Relaxed structures: BaTiO3/AgNbO3 on Y0.5Bi0.5ScO3(001)

Each layer is strained to the substrate's lattice, and an alloy is one ordered cell. In a superlattice, the layers' middles were held while the interfaces relaxed.

Bulk AgNbO3, strained in its (001) plane, started from a⁻a⁻c⁺ tilts (AgNbO3), relaxed in r2SCAN:
{"group": "Imma", "cell": {"a": 5.636, "b": 7.779, "c": 5.636}, "sites": [["Ag", "4e", 0, 0.25, 0.5036], ["Nb", "4a", 0, 0, 0], ["O", "4e", 0, 0.25, 0.0695], ["O", "8g", 0.25, 0.0347, 0.75]]}

Bulk AgNbO3, strained in its (001) plane, started from a⁻a⁻c⁻ tilts (AgNbO3), relaxed in r2SCAN:
{"group": "C2/c", "cell": {"a": 9.555, "b": 5.636, "c": 5.636, "beta": 125.41}, "sites": [["Ag", "4e", 0, 0.2527, 0.75], ["Nb", "4d", 0.25, 0.25, 0.5], ["O", "4e", 0, 0.1835, 0.25], ["O", "8f", 0.2171, 0.4843, 0.7329]]}

A superlattice of the two layers (11 Ag, 13 Ba, 11 Nb, 72 O and 13 Ti atoms), relaxed in r2SCAN:
120
Lattice="5.636 0 0 0 5.636 0 0 0 47.3915" pbc="T T T"
Nb 5.559 0 0.077
O 4.248 1.411 0.104
Ti 2.658 2.818 0.11
O 4.248 4.225 0.104
Ag 2.871 0 1.925
Ag 0.02 2.818 1.901
O 0.351 0 1.987
O 2.5 2.818 1.971
O 4.257 1.399 3.63
O 4.258 4.236 3.63
Nb 3.05 2.818 3.865
Nb 0.219 0 3.963
O 1.436 1.416 4.182
O 1.436 4.22 4.182
O 5.235 0 5.844
Ag 0.066 2.818 5.845
O 3.226 2.818 5.846
Ag 2.848 0 5.879
O 1.409 1.409 7.509
O 1.409 4.227 7.509
Nb 0 0 7.779
Nb 2.818 2.818 7.779
O 4.227 1.409 8.049
O 4.227 4.227 8.049
O 0.392 0 9.724
Ag 2.838 0 9.724
O 2.426 2.818 9.724
Ag 5.616 2.818 9.724
O 4.227 1.409 11.398
O 4.227 4.227 11.398
Nb 0 0 11.669
Nb 2.818 2.818 11.669
O 1.409 1.409 11.939
O 1.409 4.227 11.939
Ag 2.798 0 13.613
O 5.244 0 13.613
Ag 0.02 2.818 13.613
O 3.21 2.818 13.613
O 1.409 1.421 15.277
O 1.41 4.216 15.277
Nb 0.192 0 15.514
Nb 3.016 2.818 15.591
O 4.232 1.398 15.831
O 4.233 4.237 15.831
O 0.357 0 17.49
Ag 2.832 0 17.454
O 2.457 2.818 17.48
Ag 5.632 2.818 17.535
O 4.195 1.391 19.275
O 4.196 4.244 19.275
Nb 5.504 0 19.423
Nb 2.649 2.818 19.462
O 1.401 1.405 19.609
O 1.402 4.232 19.609
O 5.532 0 21.384
O 2.996 2.818 21.408
Ba 2.757 0 21.498
Ag 5.531 2.818 21.64
Ti 5.497 0 23.42
O 1.451 1.428 23.385
O 4.255 1.375 23.45
Ti 2.691 2.818 23.416
O 1.451 4.208 23.385
O 4.254 4.261 23.45
O 0.007 0 25.405
Ba 2.8 0 25.415
O 2.791 2.818 25.396
Ba 5.617 2.818 25.383
Ti 0.089 0 27.401
O 1.348 1.392 27.406
O 4.165 1.427 27.396
Ti 2.904 2.818 27.404
O 1.347 4.244 27.406
O 4.164 4.209 27.396
Ba 2.83 0 29.407
O 5.616 0 29.402
Ba 0.011 2.818 29.405
O 2.803 2.818 29.399
Ti 0 0 31.392
O 1.409 1.409 31.392
O 4.227 1.409 31.392
Ti 2.818 2.818 31.392
O 1.409 4.227 31.392
O 4.227 4.227 31.392
O 0 0 33.392
Ba 2.818 0 33.392
Ba 0 2.818 33.392
O 2.818 2.818 33.392
Ti 0 0 35.392
O 1.409 1.409 35.392
O 4.227 1.409 35.391
Ti 2.818 2.818 35.392
O 1.409 4.227 35.392
O 4.227 4.227 35.391
O 0 0 37.392
Ba 2.818 0 37.392
Ba 0 2.818 37.392
O 2.818 2.818 37.392
Ti 5.548 0 39.359
O 1.45 1.418 39.39
O 4.282 1.386 39.394
Ti 2.72 2.818 39.423
O 1.45 4.218 39.39
O 4.282 4.25 39.394
O 0.004 0 41.418
Ba 2.814 0 41.39
O 2.809 2.818 41.358
Ba 5.626 2.818 41.393
Ti 0.069 0 43.335
O 1.349 1.391 43.411
O 4.176 1.419 43.379
O 1.348 4.245 43.411
O 4.176 4.217 43.379
Ti 2.898 2.818 43.455
Ba 2.806 0 45.384
O 5.575 0 45.446
O 2.852 2.818 45.353
Ba 5.618 2.818 45.39
O 1.443 1.424 47.269
O 1.444 4.213 47.269
